Relaxed structures from a DFT study of B on Si's site next to P on Si's site in SiO2 (P3221)

They can include metastable forms, forms that only their symmetry keeps from distorting, and reference structures, such as a clean host or a free molecule. Many lattices were held, and may come from another functional. Learned potentials proposed many of the starting structures, and made any amorphous part.

A supercell with the defect (1 B, 96 O, 1 P and 46 Si atoms, charge -1, net moment 1 μB), relaxed in HSE06:
144
Lattice="-12.2981 4.2602 0 -2.4596 -12.7805 0 7.3788 4.2602 10.8321" pbc="T T T"
Si -8.609 -6.296 0.011
Si -6.076 -2 0.01
Si -5.935 -10.492 0.102
P -13.776 -6.471 0.134
O -7.06 2.548 0.642
O -4.506 -10.248 0.742
O -12.288 -6.173 0.676
O -2.211 -6.004 0.652
O -9.568 -1.794 0.652
O -4.629 -1.744 0.657
O -11.976 2.488 0.656
O -7.209 -6.048 0.758
O -4.698 -6.756 1.099
O -9.744 -6.748 1.057
O -12.055 -2.51 1.138
O -2.154 -2.494 1.124
O -7.091 -2.519 1.153
O -9.509 1.79 1.159
O -4.588 1.806 1.187
O -2.237 -10.616 1.539
Si -11.168 -6.54 1.779
Si -6.106 -6.522 1.832
Si -1.209 -6.532 1.805
Si -8.545 -2.282 1.798
Si -3.578 -2.188 1.804
Si -10.968 1.986 1.81
Si -6.052 2.029 1.798
B -3.685 -10.608 1.902
O -1.756 -7.885 2.45
O -9.072 -3.659 2.441
O -11.47 0.578 2.416
O -6.606 0.647 2.426
O -1.613 0.857 2.398
O -11.539 -7.914 2.524
O -6.587 -7.883 2.536
O -4.091 -3.556 2.486
O -11.024 -5.36 2.876
O -5.953 -5.37 2.947
O -1.095 -5.39 2.943
O -8.45 -1.153 2.946
O -3.435 -1.019 2.889
O -3.797 -9.6 2.952
O 1.394 -1.2 3.012
O -6.014 3.131 2.979
Si -2.732 -8.579 3.547
Si -2.488 0.15 3.511
Si -10.055 -4.275 3.564
Si -0.144 -4.258 3.572
Si -5.026 -4.235 3.605
Si -7.516 -0.007 3.585
Si -7.542 -8.529 3.66
Si -9.986 4.205 3.679
O -10.961 -3.114 4.214
O -6.003 -3.128 4.245
O -1.052 -3.076 4.174
O -8.496 -7.395 4.292
O -3.545 -7.378 4.28
O -8.477 1.09 4.264
O -3.507 1.152 4.276
O 1.38 1.036 4.383
O -1.748 -9.22 4.676
O -9.138 -4.913 4.727
O -6.568 -0.624 4.735
O -1.564 -0.548 4.661
O -4.095 -4.862 4.76
O 0.754 -4.881 4.761
O -9.003 3.58 4.799
O -4.201 3.625 4.85
Si -1.122 -1.94 5.321
Si -8.581 -6.252 5.424
Si -3.611 -6.255 5.418
Si 1.273 -6.269 5.388
Si -6.082 -2.008 5.399
Si -8.526 2.188 5.445
Si -3.613 2.247 5.439
Si 1.266 2.259 5.419
O -9.569 -1.767 6.028
O 0.322 -1.773 6.022
O -7.133 -5.979 6.075
O -2.177 -6.007 6.113
O -4.644 -1.782 6.069
O -7.074 2.353 6.115
O -2.178 2.551 6.104
O 2.717 2.574 6.066
O -7.12 -2.508 6.522
O -2.149 -2.433 6.461
O 0.282 -6.781 6.552
O -4.656 -6.723 6.554
O 2.747 -2.545 6.596
O -4.594 1.69 6.603
O 0.288 1.816 6.627
O -7.127 6.062 6.594
Si -6.094 -6.462 7.219
Si -1.151 -6.528 7.241
Si -8.56 -2.261 7.188
Si -3.58 -2.277 7.173
Si 1.286 -2.268 7.213
Si 3.715 2.065 7.229
Si -6.039 1.918 7.273
Si -1.172 2.044 7.252
O 3.215 -7.895 7.837
O -3.995 -3.704 7.799
O -1.671 -7.917 7.873
O 0.765 -3.631 7.888
O -1.681 0.653 7.877
O 3.201 0.671 7.851
O -4.133 4.933 7.874
O -6.495 0.559 8.011
O 3.82 -5.391 8.33
O -3.499 -1.169 8.341
O 1.35 -1.12 8.347
O -1.02 -5.447 8.429
O -5.985 -5.328 8.36
O -5.974 3.112 8.358
O -1.115 3.15 8.427
O 3.801 3.168 8.405
Si 2.326 -8.5 9.044
Si -5.014 -4.183 8.974
Si -2.605 -0.02 9.01
Si 2.291 0.008 9.003
Si -5.046 4.251 9.013
Si -0.15 4.278 9.047
Si -0.097 -4.297 9.081
Si -7.524 -0.083 9.086
O -5.837 -2.895 9.451
O -1.07 -3.184 9.725
O 3.855 -3.162 9.68
O -3.564 1.081 9.692
O 1.371 1.137 9.687
O -5.984 5.361 9.691
O -1.057 5.449 9.673
O 1.457 -7.36 9.757
O -1.651 -0.647 10.148
O 3.238 -0.65 10.127
O -4.102 3.605 10.15
O 5.77 3.61 10.125
O 0.881 -4.879 10.217
O -4.153 -4.837 10.187
O 0.773 3.642 10.207
O -6.719 -0.786 10.298
Si 3.734 -2.022 10.81
Si -3.64 2.222 10.829
Si 6.255 2.251 10.82
Si -1.139 6.575 10.828
